Relaxed surfaces of ZnAgGaTe3 (I-42d)

Miller indices refer to the conventional cell with roughly a = 6.2 Å, c = 36.6 Å. A slab's termination, or an adsorbate's site, needn't be the most stable one. Unless it was free, the lattice is the bulk crystal's, which may come from another functional.

A (110) slab (12 Ag, 12 Ga, 36 Te and 12 Zn atoms), relaxed in r2SCAN+rVV10:
72
Lattice="8.8127 0 0 -4.4063 18.188 0 0 0 25.6229" pbc="T T F"
Te 6.772 4.558 6.657
Te -2.263 16.953 6.732
Te 2.29 10.458 7.164
Te -2.356 10.579 7.21
Te 2.194 4.305 7.312
Te 2.175 16.732 7.354
Ga -0.038 5.537 7.811
Ag 4.607 5.54 7.937
Ag 0.016 11.705 7.942
Zn -0.186 17.829 7.913
Ga 4.322 11.755 7.98
Zn -4.295 17.904 7.959
Ag 6.613 3.388 9.133
Ag -2.152 15.715 9.174
Te -0.032 7.614 9.352
Zn 2.181 9.109 9.41
Zn 6.588 9.124 9.373
Te 4.449 13.886 9.425
Ga 2.177 15.253 9.515
Te 4.452 1.576 9.61
Ga 2.269 3.029 9.594
Te -0.043 13.847 9.601
Te 0.013 1.652 9.697
Te 4.403 7.64 9.658
Te -2.095 10.589 11.592
Te 2.097 10.657 11.594
Ag 4.436 12.132 11.57
Te 2.251 4.575 11.743
Te 6.514 4.57 11.702
Ag -0.025 6.125 11.681
Ga -0.03 12.228 11.703
Te -2.229 16.846 11.733
Te 2.234 16.777 11.681
Zn -0.027 0.125 11.841
Zn 4.446 0.081 11.807
Ga 4.389 6.123 11.81
Zn -2.164 9.175 13.816
Zn 2.176 9.219 13.782
Ga -2.22 15.217 13.812
Ga 6.579 3.134 13.92
Te 0.031 7.683 13.942
Te 4.381 7.752 13.89
Te -0.095 13.664 13.921
Te 4.454 13.669 13.88
Ag 2.178 15.219 13.942
Te 4.515 1.495 14.031
Te -0.106 1.563 14.029
Ag 2.233 3.038 14.053
Te 2.216 10.746 15.926
Te 6.566 4.753 16.022
Te -2.158 10.67 16.013
Ga 4.473 12.123 16.029
Te -2.207 16.734 15.965
Ga -0.026 6.159 16.108
Zn 4.384 0.03 16.249
Zn 8.791 0.015 16.213
Te 2.245 4.792 16.198
Te 2.171 16.708 16.271
Ag 4.457 6.621 16.449
Ag 0.004 12.482 16.49
Ga 2.119 2.661 17.642
Ag 6.626 2.611 17.681
Zn 6.423 8.735 17.709
Zn 2.314 8.81 17.664
Ag -2.003 14.634 17.686
Ga 2.165 14.631 17.812
Te -0.029 7.638 18.269
Te 4.397 13.399 18.311
Te 4.253 1.485 18.413
Te 0.087 1.364 18.459
Te 4.347 7.859 18.89
Te 0.163 13.652 18.966

A (105) slab (12 Ag, 12 Ga, 36 Te and 12 Zn atoms), relaxed in r2SCAN+rVV10 with the first 28 atoms held:
72
Lattice="6.2315 0 0 -3.1158 23.9479 0 0 0 28.3152" pbc="T T F"
Zn 3.116 11.787 11.483
Te 1.496 9.716 11.65
Ag 3.116 7.522 11.933
Te 1.504 5.293 12.075
Ag 3.116 3.064 12.216
Te 1.496 0.869 12.499
Zn 0 22.747 12.666
Te -1.473 20.582 12.944
Ga 0 18.404 13.048
Te -1.558 16.288 13.217
Ag 0 14.024 13.4
Te 4.589 11.845 13.665
Zn 0 9.76 13.849
Te 4.736 7.58 14.144
Ga 0 5.416 14.232
Te 4.727 3.266 14.441
Ga 0 1.116 14.65
Te 1.62 22.9 14.737
Zn 3.116 20.72 15.032
Te 1.473 18.635 15.216
Ag 3.116 16.456 15.482
Te 1.558 14.192 15.665
Ga 3.116 12.076 15.833
Te 1.642 9.898 15.938
Zn 3.116 7.733 16.216
Te 1.496 5.663 16.382
Ag 3.116 3.468 16.665
Te 1.504 1.239 16.807
Te 0.943 9.336 7.006
Te 1.448 4.918 7.708
Ag 2.984 10.648 7.916
Te -1.568 20.443 7.939
Ag 2.613 7.426 7.999
Te 1.455 0.674 8.135
Zn 2.681 2.901 8.663
Te -1.804 15.945 8.786
Ga -0.452 22.472 8.882
Ag -0.537 18.33 9.27
Ga 0.082 9.453 9.438
Te -1.416 11.68 9.478
Te 4.722 7.351 9.706
Zn -0.354 14.092 9.745
Ga 0.049 5.23 9.856
Te 4.804 3.013 10.064
Zn -0.048 0.789 10.322
Ag 3.547 20.426 10.451
Te 1.54 22.561 10.524
Te 1.615 18.365 10.945
Ga 3.154 16.229 11.04
Te 1.714 14.009 11.259
Te -1.552 20.881 17.147
Ag 0.212 23.101 17.108
Zn -0.008 18.742 17.413
Te -1.408 16.543 17.606
Ga 0.032 14.305 17.842
Te -1.509 12.173 17.951
Te 4.657 7.944 18.356
Ag 0.398 10.097 18.416
Zn -0.049 5.765 18.563
Te 4.833 3.539 18.814
Ga 2.698 21.103 18.771
Zn 2.68 16.642 19.027
Ga 0.096 1.325 19.057
Te 1.525 23.234 19.529
Ag 2.558 12.246 19.622
Te 1.508 18.947 19.578
Ga 2.665 8.046 19.996
Te 1.354 14.685 20.042
Zn 2.679 3.648 20.206
Te 1.469 5.885 20.738
Te 1.55 10.094 20.913
Te 1.712 1.456 21.017

A (106) slab (20 Ag, 20 Ga, 60 Te and 20 Zn atoms), relaxed in r2SCAN+rVV10:
120
Lattice="6.2315 0 0 0 52.1647 0 0 0 23.283" pbc="T T F"
Te 4.947 49.879 6.718
Te 4.535 6.701 6.823
Te 4.882 10.894 6.781
Te 4.762 28.15 6.848
Te 4.376 45.721 6.926
Te 4.572 1.969 6.965
Te 4.517 41.16 7.008
Te 4.837 15.091 7.114
Te 4.606 36.499 7.262
Te 4.503 23.477 7.43
Te 4.638 32.292 7.417
Ag 5.74 4.38 7.513
Te 4.668 19.281 7.603
Zn 5.879 8.669 7.716
Ag 5.787 38.913 7.74
Ag 5.751 43.502 7.687
Zn 5.818 47.617 7.746
Ga 5.909 52.011 7.665
Ag 5.714 25.894 7.974
Ga 5.85 30.095 8.01
Zn 5.893 34.463 8.113
Ga 5.711 12.855 8.179
Ga 5.842 17.124 8.322
Zn 5.885 21.537 8.341
Ag 3.381 49.709 8.988
Ga 3.123 2.111 9.148
Te 1.715 4.32 9.123
Zn 3.318 6.449 9.083
Ag 3.546 10.847 9.206
Ga 3.279 41.105 9.231
Zn 3.275 45.388 9.245
Te 1.741 52.022 9.2
Te 1.735 8.616 9.293
Ag 3.594 28.005 9.336
Te 1.747 38.919 9.336
Te 1.688 43.26 9.332
Te 1.614 47.587 9.342
Ga 3.23 36.744 9.445
Te 1.632 12.897 9.632
Ag 3.511 15.039 9.559
Te 1.687 25.871 9.599
Te 1.613 30.102 9.649
Zn 3.142 32.301 9.617
Te 1.729 34.527 9.596
Ga 3.211 23.748 9.672
Zn 3.147 19.317 9.781
Te 1.736 21.495 9.829
Te 1.624 17.129 9.901
Zn 0.091 4.225 11.183
Te 4.655 2.145 11.314
Te 4.837 6.427 11.314
Ag 6.188 52.009 11.324
Ga 0.235 8.516 11.424
Zn 0.127 43.28 11.423
Te 4.74 49.685 11.448
Ag 0.034 38.981 11.495
Te 4.677 41.236 11.501
Te 4.83 45.459 11.463
Ga 0.159 47.576 11.521
Te 4.879 10.629 11.641
Te 4.695 36.711 11.641
Te 4.74 23.738 11.834
Ga 0.159 25.847 11.762
Te 4.83 27.963 11.82
Te 4.677 32.187 11.782
Ag 0.034 34.441 11.788
Ga 0.235 12.742 11.859
Zn 0.127 30.142 11.86
Te 4.837 14.831 11.969
Te 4.655 19.113 11.968
Ag 6.188 21.413 11.959
Zn 0.091 17.033 12.1
Te 1.624 4.129 13.382
Zn 3.147 1.941 13.502
Te 1.736 51.927 13.454
Te 1.613 43.32 13.634
Ga 3.211 49.675 13.611
Ag 3.511 6.219 13.724
Te 1.632 8.36 13.651
Te 1.729 38.895 13.687
Zn 3.142 41.122 13.666
Te 1.687 47.551 13.684
Ga 3.23 36.679 13.838
Te 1.614 25.835 13.941
Te 1.747 34.504 13.947
Ag 3.594 45.418 13.947
Te 1.735 12.642 13.99
Zn 3.275 28.035 14.038
Te 1.688 30.162 13.951
Ag 3.546 10.411 14.077
Ga 3.123 19.146 14.135
Te 1.741 21.4 14.083
Ga 3.279 32.318 14.052
Zn 3.318 14.809 14.199
Te 1.715 16.938 14.16
Ag 3.381 23.713 14.295
Zn 5.885 51.886 14.942
Ga 5.842 4.134 14.961
Ga 5.711 8.403 15.104
Zn 5.893 38.959 15.17
Ga 5.85 43.327 15.273
Ag 5.714 47.528 15.309
Zn 5.818 25.805 15.537
Ag 5.787 34.51 15.543
Zn 5.879 12.589 15.567
Ga 5.909 21.411 15.618
Ag 5.751 29.92 15.596
Te 4.668 1.976 15.68
Ag 5.74 16.878 15.77
Te 4.638 41.13 15.866
Te 4.503 49.945 15.853
Te 4.606 36.923 16.021
Te 4.837 6.167 16.169
Te 4.572 19.289 16.318
Te 4.517 32.263 16.275
Te 4.376 27.702 16.357
Te 4.762 45.273 16.435
Te 4.882 10.363 16.502
Te 4.535 14.557 16.46
Te 4.947 23.544 16.565

A (001) slab (8 Ag, 8 Ga, 24 Te and 8 Zn atoms), relaxed in r2SCAN+rVV10 with the first 28 atoms held:
48
Lattice="6.2315 0 0 0 12.463 0 0 0 32.588" pbc="T T F"
Te 1.558 1.504 11.747
Te 4.674 4.727 11.747
Te 1.558 7.736 11.747
Te 4.674 10.959 11.747
Ga 0 0 13.244
Ga 0 6.232 13.244
Ag 3.116 3.116 13.348
Ag 3.116 9.347 13.348
Te 4.758 1.496 14.83
Te 1.473 4.736 14.83
Te 4.758 7.727 14.83
Te 1.473 10.967 14.83
Zn 3.116 0 16.294
Zn 0 3.116 16.294
Zn 3.116 6.232 16.294
Zn 0 9.347 16.294
Te 1.62 1.642 17.758
Te 4.612 4.589 17.758
Te 1.62 7.874 17.758
Te 4.612 10.821 17.758
Ag 0 0 19.24
Ag 0 6.232 19.24
Ga 3.116 3.116 19.344
Ga 3.116 9.347 19.344
Te 4.62 1.558 20.841
Te 1.612 4.674 20.841
Te 4.62 7.789 20.841
Te 1.612 10.905 20.841
Te 4.369 1.611 8.58
Te 1.863 4.62 8.58
Te 4.369 7.843 8.58
Te 1.863 10.852 8.58
Zn 0 0 8.789
Zn 0 6.232 8.789
Ag 0 3.116 10.046
Ag 0 9.347 10.046
Ga 3.116 0 10.252
Ga 3.116 6.232 10.252
Ga 3.116 0 22.331
Ga 3.116 6.232 22.331
Ag 0 3.116 22.531
Ag 0 9.347 22.531
Zn 0 0 24.028
Te 1.843 1.597 24.019
Te 4.388 4.635 24.019
Zn 0 6.232 24.028
Te 1.843 7.828 24.019
Te 4.388 10.866 24.019
